Computed properties of KLiMgTe2 (P3m1)

This crystal was derived from NaLiZnTe2 (P3m1; itself a constructed crystal) by replacing Na by K, then replacing Zn by Mg.

Our DFT code relaxed the cell in r2SCAN, with our DFT code's soft PAW datasets, plane waves to 500 eV, Gaussian smearing of 0.02 eV. A copy was also relaxed with the hybrid HSE06 (our DFT code) and PBEsol (VASP).

Computing times, on virtual CPUs of a shared AMD EPYC server
Method | k-points | One run
r2SCAN (our DFT code) | 6×6×3 | 28 s on 1 CPU
PBEsol (VASP) | 6×6×3 | not given
LAK (VASP) | 6×6×3 | not given
HSE06 (our DFT code) | 4×4×2 | 38 s on 1 CPU
SCAN0 (VASP) | 4×4×2 | not given
One run is the wall time to compute the 5-atom cell from scratch, at fixed geometry with those k-points, plus any analysis of its bands, orbitals and charges, which differs between methods. Semilocal runs correct the energies, forces and stresses of HSE06 (our DFT code) and SCAN0 (VASP) for a coarse k-mesh, and a single run's time leaves them out.

Spin-orbit coupling is left out of the properties listed below, though the crystal holds Te. The HSE06 k-mesh is coarse, which can put its gap about 0.05 eV off.

Property | r2SCAN | HSE06 | PBEsol
Band gap (eV) | 2.44 | 2.65 | 1.79
Formation energy (eV/atom) | −1.216 | −1.170 | −0.999
Volume per atom (Å³) | 31.58 | 31.63 | 30.81
Mean static permittivity | 7.5 | n/a | 8.1
Bulk modulus (GPa) | n/a | 23 | 23
Harmonic-mean electron mass (m_e) | 0.235 | 0.222 | 0.204

In r2SCAN the gap is direct; the valence edge is mainly Te p; the conduction edge is mainly Mg s, K s and Te s. SCAN0 typically makes a semiconductor's gap 0.7 eV too wide. The hybrid SCAN0 in the program VASP disagrees on the band gap, giving 3.64 eV.

At 0 K, r2SCAN finds no imaginary vibration at the zone centre.

data_KLiMgTe2
_symmetry_space_group_name_H-M 'P3m1'
_symmetry_Int_Tables_number 156
_cell_length_a 4.668
_cell_length_b 4.668
_cell_length_c 8.368
_cell_angle_alpha 90
_cell_angle_beta 90
_cell_angle_gamma 120
loop_
_atom_site_label
_atom_site_fract_x
_atom_site_fract_y
_atom_site_fract_z
Li1 0.3333 0.6667 0.333
K1 0 0 0.9889
Mg1 0.6667 0.3333 0.5778
Te1 0.3333 0.6667 0.6953
Te2 0.6667 0.3333 0.2512